Relaxed structures from a DFT study of a Si vacancy near the interface of Si3N4 on Si(001)

They can include metastable forms and reference structures, such as a clean host or a free molecule. Learned potentials proposed many of the starting structures, and made any amorphous part.

A periodic cell (H36N144Si325), relaxed in HSE06:
505
Lattice="11.5491 11.5491 0 -11.5491 11.5491 0 0.5542 0.4135 28.1478" pbc="T T T"
Si -5.009 8.957 0.019
N -4.541 15.106 0.034
N -5.009 10.649 0.118
N 6.581 10.65 0.126
N 6.898 15.098 0.054
N -0.059 16.563 0.122
Si 6.638 8.962 0.207
H 0.171 17.544 0.217
N -0.015 4.706 0.365
N 4.055 15.474 0.472
N 4.143 11.699 0.568
N -7.383 11.849 0.606
H 0.427 5.57 0.653
N -7.335 15.373 0.704
Si -1.822 12.008 0.806
Si 9.732 11.954 0.762
Si -1.814 19.985 0.936
Si -1.843 8.487 0.975
Si -1.553 16.131 0.981
Si -1.637 4.515 1.052
Si -9.04 11.423 1.104
H 2.173 6.529 1.174
Si 2.56 11.354 1.233
Si 2.515 14.947 1.158
Si 5.658 15.366 1.22
Si -5.625 15.45 1.309
Si 2.833 19.267 1.341
Si -5.87 11.447 1.423
Si 5.642 11.403 1.411
Si 1.398 1.944 1.505
Si 5.081 7.918 1.453
Si -6.329 7.854 1.556
Si -8.153 14.381 1.824
Si -1.781 2.348 2.213
Si -1.49 13.937 2.199
Si -1.765 6.43 2.364
Si 9.639 10.187 2.447
Si 2.157 17.194 2.362
Si -1.733 17.958 2.378
Si -5.644 5.834 2.511
Si 5.982 6.008 2.469
Si -1.892 10.227 2.501
Si 2.188 7.008 2.587
Si -9.371 9.646 2.582
Si -5.304 13.497 2.58
Si 5.943 13.473 2.572
Si 2.158 9.458 2.688
Si 2.295 13.253 2.707
Si -5.807 9.707 2.931
Si 5.744 9.654 2.901
Si 0.127 2.25 3.565
Si 0.194 6.291 3.719
Si 7.941 13.721 3.75
Si 0.223 17.641 3.704
Si 0.106 21.467 3.731
Si -3.657 6.095 3.769
Si 4.049 6.106 3.842
Si 0.111 9.964 3.827
Si -3.336 13.741 3.766
Si 0.259 13.728 3.789
Si -3.621 17.672 3.783
Si 7.835 9.893 3.939
Si -7.215 13.736 3.895
Si 3.99 17.373 3.893
Si -3.703 9.895 3.963
Si 4.138 13.52 4.071
Si -7.694 9.803 4.195
Si 3.898 9.821 4.237
Si 0.244 4.213 4.952
Si 0.196 0.328 5.057
Si -3.616 4.121 5.103
Si -3.577 15.691 5.107
Si 0.21 15.698 5.109
Si 0.191 19.525 5.134
Si 4.053 4.161 5.184
Si -3.687 7.932 5.248
Si 0.109 8.052 5.243
Si 0.166 11.843 5.233
Si 7.895 11.844 5.233
Si -3.612 11.863 5.24
Si -7.587 7.768 5.313
Si 7.898 7.953 5.255
Si -7.59 11.846 5.305
Si 4.058 15.529 5.302
Si 4.041 7.857 5.42
Si 4.026 11.735 5.521
Si -1.663 4.116 6.43
Si 2.079 4.104 6.472
Si 9.856 11.813 6.535
Si -5.527 15.691 6.498
Si -1.694 15.66 6.522
Si -5.614 7.901 6.593
Si -1.773 7.936 6.622
Si 2.037 7.925 6.623
Si -1.728 11.781 6.644
Si -9.533 11.853 6.587
Si -5.582 11.855 6.577
Si 2.08 15.631 6.57
Si 6.033 15.631 6.559
Si -1.704 19.468 6.558
Si 2.038 19.455 6.606
Si 6.009 7.929 6.664
Si 2.027 11.805 6.706
Si 6.032 11.782 6.707
Si -1.703 2.222 7.867
Si 2.052 2.231 7.92
Si -1.721 5.977 7.917
Si 2.067 5.983 7.924
Si -9.464 9.861 7.914
Si -5.601 9.861 7.91
Si 9.846 9.852 7.919
Si -5.591 13.788 7.917
Si -1.732 13.76 7.933
Si -1.712 17.552 7.938
Si -5.575 5.987 7.952
Si 5.997 5.992 7.964
Si -1.752 9.838 8.003
Si 2.078 9.827 8
Si 6.008 9.832 8.024
Si 2.052 13.756 7.998
Si 5.995 13.751 7.984
Si 2.068 17.538 7.957
Si 0.16 2.209 9.309
Si -3.65 5.983 9.296
Si 0.179 5.972 9.316
Si 4.019 5.999 9.266
Si -7.53 9.843 9.271
Si -3.702 9.825 9.326
Si 4.033 9.821 9.324
Si 7.935 9.813 9.345
Si 4.023 13.749 9.3
Si -7.542 13.764 9.256
Si -3.662 13.765 9.288
Si 7.942 13.757 9.293
Si -3.637 17.542 9.316
Si 0.18 17.53 9.34
Si 4.019 17.553 9.283
Si 0.197 21.366 9.32
Si 0.175 9.793 9.375
Si 0.147 13.746 9.359
Si 0.183 0.237 10.605
Si -7.529 11.795 10.57
Si -3.676 11.803 10.597
Si 0.173 11.773 10.642
Si 4.026 11.781 10.607
Si 7.919 11.798 10.605
Si -3.659 4.109 10.709
Si 0.18 4.103 10.725
Si 4.002 4.114 10.665
Si -7.53 7.905 10.675
Si -3.684 7.873 10.708
Si 0.186 7.85 10.743
Si 4.021 7.88 10.696
Si 7.894 7.872 10.731
Si -3.668 15.659 10.715
Si 0.174 15.655 10.747
Si 4.007 15.664 10.681
Si 0.195 19.427 10.726
Si -9.436 11.8 11.942
Si -5.609 11.82 11.919
Si 5.966 11.81 11.921
Si -1.76 11.716 11.961
Si 9.821 11.72 11.964
Si 2.112 11.787 11.969
Si -5.636 15.67 12.038
Si 5.923 15.664 12.04
Si -1.74 4.108 12.079
Si 2.118 4.114 12.087
Si -1.758 7.824 12.088
Si -5.629 7.867 12.082
Si 2.125 7.857 12.121
Si 5.931 7.863 12.091
Si -1.749 15.65 12.091
Si 2.119 15.66 12.097
Si -1.735 19.373 12.099
Si 2.128 19.422 12.107
Si 2.151 2.138 13.349
Si -1.753 9.792 13.346
Si 9.802 9.795 13.348
Si -5.568 9.905 13.265
Si 2.08 9.879 13.334
Si 5.983 9.9 13.274
Si -1.744 13.64 13.276
Si 9.82 13.65 13.268
Si -5.669 13.713 13.318
Si 5.889 13.707 13.317
Si 2.081 21.444 13.314
Si 2.149 13.684 13.36
Si 5.886 5.943 13.558
Si -1.747 5.953 13.58
Si 2.143 5.956 13.601
Si -1.744 17.498 13.587
Si 2.145 17.513 13.591
Si 5.885 17.495 13.55
Si -3.698 13.596 14.537
Si 7.863 13.595 14.525
Si 0.188 2.053 14.596
Si -7.499 10.042 14.561
Si 4.053 10.027 14.579
Si 0.18 13.587 14.599
Si -3.685 9.764 14.673
Si 0.16 9.793 14.712
Si 7.866 9.758 14.676
Si 0.167 21.352 14.701
Si -7.525 13.764 14.795
Si 4.028 13.754 14.795
Si -3.734 5.867 14.914
Si -3.735 17.412 14.922
Si 0.211 5.945 14.982
Si 0.216 17.487 14.977
Si 4.028 5.94 15.114
Si 4.028 17.491 15.104
Si -3.702 11.741 15.925
Si 7.85 11.742 15.916
Si -7.433 8.235 15.96
Si 4.116 8.225 15.99
Si 0.099 11.734 16.024
Si 11.646 11.745 16.011
Si 0.173 3.812 16.107
Si -3.774 7.888 16.142
Si -7.537 11.842 16.122
Si 4.011 11.835 16.129
Si -3.695 15.306 16.096
Si 7.866 15.308 16.081
Si 0.166 15.35 16.102
Si 7.764 7.883 16.15
Si 0.291 19.543 16.227
Si 0.292 7.991 16.25
Si -7.558 15.368 16.581
Si 3.994 15.363 16.574
H -1.929 9.813 17.141
H 9.621 9.816 17.115
Si -1.751 3.161 17.283
Si -1.804 8.321 17.311
Si -1.861 12.23 17.284
Si 9.688 12.238 17.274
Si -1.757 14.704 17.287
Si -1.803 19.874 17.286
Si 2.358 8.67 17.423
Si -5.526 11.71 17.388
Si 6.029 11.71 17.381
Si -9.559 11.793 17.395
Si 1.993 11.778 17.412
Si 2.353 20.23 17.384
Si -5.649 8.535 17.455
Si 5.897 8.531 17.487
Si 6.168 14.769 17.646
Si 1.811 3.317 17.746
Si -5.396 14.772 17.669
Si 1.806 14.85 17.735
N -5.47 10.136 18.166
N 6.09 10.142 18.168
N -9.442 10.245 18.243
N 2.116 10.238 18.276
N 1.625 1.643 18.477
N -5.288 13.102 18.466
N 6.277 13.105 18.452
N 1.631 13.183 18.484
N 2.768 18.974 18.53
N 2.775 7.431 18.586
N -5.908 7.372 18.721
H -5.174 6.676 18.798
N 5.637 7.399 18.786
N -1.74 3.986 18.879
H 6.398 6.74 18.913
H 0.046 7.197 18.909
H -4.734 10.098 18.878
H 6.831 10.11 18.876
N -1.75 15.526 18.883
N 6.65 15.88 18.946
N 1.33 16.056 18.944
H 0.037 18.731 18.862
N 1.343 4.516 18.969
N -4.914 15.871 18.977
N -0.401 9.87 19.441
Si -1.604 11.137 19.399
Si 9.936 11.137 19.383
N 4.015 16.634 19.429
Si 4.172 18.369 19.396
N -0.413 21.42 19.422
N 4.016 5.088 19.478
Si 4.175 6.822 19.465
Si 1.354 18.869 19.517
Si 1.36 7.328 19.573
Si -1.71 8.7 19.625
Si -1.722 20.245 19.595
Si -3.323 4.057 19.672
Si -3.331 15.588 19.682
Si -0.216 4.229 19.771
Si 1.256 10.134 19.811
Si -0.223 15.777 19.768
Si 1.247 21.685 19.774
Si 0.787 1.354 20.043
N -2.776 10.06 20.133
N 8.759 10.054 20.098
Si 0.794 12.904 20.053
N -0.864 12.404 20.218
N 10.678 12.396 20.215
Si -5.147 13.229 20.228
Si 6.409 13.234 20.214
Si -6.184 15.842 20.237
Si 5.368 15.84 20.189
Si 2.47 4.882 20.304
Si 2.469 16.429 20.26
H -1.485 13.179 20.413
H 10.059 13.173 20.417
N 1.633 20.266 20.534
N 1.641 8.722 20.592
N -3.731 14.145 20.625
N 7.816 14.167 20.613
N 0.504 2.904 20.67
N -6.455 14.24 20.728
N 5.1 14.246 20.704
N 0.51 14.461 20.665
N 1.735 6.319 20.849
N -9.948 11.518 20.786
N 1.599 11.524 20.816
N 1.736 17.867 20.798
H -7.537 10.223 20.88
H 3.995 10.229 20.882
N -2.225 7.75 21.001
H -5.391 8.66 21.045
H 6.117 8.684 20.985
N -2.262 19.282 20.954
N -3.154 5.041 21.086
N -3.17 16.569 21.091
N 4.151 18.703 21.171
N -0.6 5.045 21.279
N 4.149 7.128 21.253
N -0.61 16.592 21.277
N -5.568 12.096 21.513
N 5.983 12.1 21.497
Si 2.573 19.249 21.512
H -5.029 5.777 21.6
Si 2.573 7.696 21.577
Si -3.173 9.204 21.612
Si 8.338 9.186 21.564
Si -1.949 6.134 21.693
N -4.902 9.217 21.742
N 6.616 9.217 21.692
N -5.787 16.62 21.732
N 5.779 16.642 21.661
H -5.056 17.316 21.688
Si -1.973 17.677 21.676
N 3.088 15.913 21.811
N 3.071 4.353 21.862
N -7.555 10.371 21.889
N 3.99 10.376 21.891
Si -3.249 15.113 22.003
Si 8.299 15.129 21.991
Si -0.31 3.469 22.053
Si -0.3 15.015 22.053
Si -8.906 11.438 22.217
Si 2.658 11.452 22.241
Si -6.679 13.315 22.171
Si 4.883 13.326 22.156
Si 4.282 17.239 22.207
Si 4.261 5.654 22.308
Si -5.844 10.555 22.299
Si 5.702 10.557 22.287
N -1.774 2.75 22.37
N -8.394 13.089 22.378
N 3.17 13.106 22.362
N -1.764 14.298 22.38
H 0.012 20.205 22.438
H 0.101 8.659 22.526
H 10.926 11.553 22.719
H -0.516 11.557 22.811
Si 2.507 14.638 22.833
Si 2.484 3.071 22.866
N -0.278 19.436 23.029
N -0.208 7.894 23.111
N 2.398 19.56 23.105
N 0.801 3.052 23.239
N 2.419 8.011 23.173
N -2.552 9.517 23.241
N 8.936 9.491 23.195
N 0.825 14.567 23.223
N -2.272 6.402 23.42
N -2.343 17.949 23.394
N -9.513 10.757 23.75
N 10.815 11.477 23.727
N -3.55 15.321 23.716
N 7.996 15.337 23.702
Si -1.715 8.055 23.847
N 2.104 10.802 23.812
N -0.647 11.515 23.818
N 8.195 12.464 23.833
N -6.118 13.541 23.827
N 5.434 13.551 23.815
Si -1.775 19.589 23.802
N -3.319 12.466 23.866
Si -2.432 13.936 23.906
Si 9.088 13.925 23.886
N 4.227 17.474 23.917
Si 1.08 18.913 23.909
N 4.196 5.823 24.043
Si 1.132 7.375 24.028
N -5.501 10.792 24.016
N 6.05 10.783 23.997
Si 9.168 11.028 24.138
N 1.361 17.282 24.103
Si -2.304 11.06 24.188
N 1.371 5.748 24.319
H 4.442 7.864 24.27
Si 2.688 9.216 24.346
H 4.397 19.449 24.316
Si 2.626 20.745 24.292
N 3.055 3.429 24.422
Si -4.956 12.4 24.446
Si 6.572 12.393 24.44
N 3.09 15.046 24.374
Si -3.151 5.302 24.479
Si -3.186 16.85 24.484
H 0.619 16.768 24.567
N -7.288 8.826 24.715
N 4.318 8.768 24.711
Si 2.841 16.717 24.746
Si 0.703 22.979 24.679
Si 0.41 2.68 24.846
H 0.604 5.263 24.777
Si 0.811 11.512 24.779
Si 0.458 14.26 24.85
Si 2.817 5.066 24.91
N -4.5 6.27 24.897
Si 5.501 17.161 25.021
N -4.561 17.743 24.97
N -1.296 2.474 25.061
N -1.255 14.045 25.07
Si -7.107 14.243 25.097
Si 4.471 14.309 25.073
Si 5.467 5.501 25.15
Si -6 9.745 25.305
Si 5.591 9.708 25.293
N 1.359 19.93 25.291
N 1.257 1.347 25.401
N 1.426 8.43 25.377
N 1.313 13.001 25.545
N -1.515 19.88 25.523
N -1.448 8.381 25.572
N 8.739 10.769 25.8
N 5.242 15.659 25.789
N -2.738 10.824 25.863
N -6.327 15.534 25.91
N 0.423 15.59 25.927
N 0.39 3.964 25.992
N -2.414 4.87 26.005
N -2.377 16.456 25.981
N 0.211 22.188 26.069
N 6.956 8.761 26.238
N 0.323 10.704 26.151
N -4.967 12.543 26.189
N 6.578 12.537 26.181
Si -1.226 15.259 26.24
Si 0.041 20.507 26.201
Si -1.276 3.654 26.267
N -4.564 8.82 26.284
Si 0.116 9.03 26.282
Si 8.74 9.161 26.319
N -7.667 13.147 26.298
N 3.939 13.243 26.323
Si -4.769 7.05 26.447
Si -2.726 9.214 26.363
Si 6.72 7.022 26.51
N 4.756 10.538 26.5
N 2.834 16.852 26.485
N -6.741 10.52 26.606
N 5.205 18.038 26.571
N 2.823 4.989 26.699
N 5.178 6.345 26.712
Si -9.309 12.959 26.801
H -7.594 10.078 26.918
Si -3.535 11.933 27.036
Si 8.009 11.892 26.995
Si -6.479 12.145 27.02
Si 5.048 12.128 26.993
Si 2.328 13.219 26.958
H 4.194 9.942 27.091
Si 4.455 16.58 27.071
Si 4.463 4.867 27.246
Si 1.454 16.083 27.171
Si 1.402 4.239 27.334
H -1.332 14.799 27.624
H -1.417 3.224 27.657
Si -2.924 5.091 27.678
N -3.732 6.583 27.688
Si -2.859 16.679 27.652
N -3.724 18.13 27.704
Si 0.438 11.062 27.827
N -9.42 11.514 27.793
N 9.108 12.801 27.811
Si 0.449 22.474 27.754
N 1.693 2.643 27.932
N -2.513 12.867 27.92
N 8.875 9.001 28.033
N 0.043 9.258 28.041
N 2.038 11.831 28.009
N 2.09 14.69 27.951
N 0.062 20.698 27.972
H -3.162 7.327 28.077
N -2.722 9.016 28.073
H -3.651 14.549 28.142
H 7.746 14.537 28.108
H -3.182 18.887 28.1
H 3.003 19.863 28.063
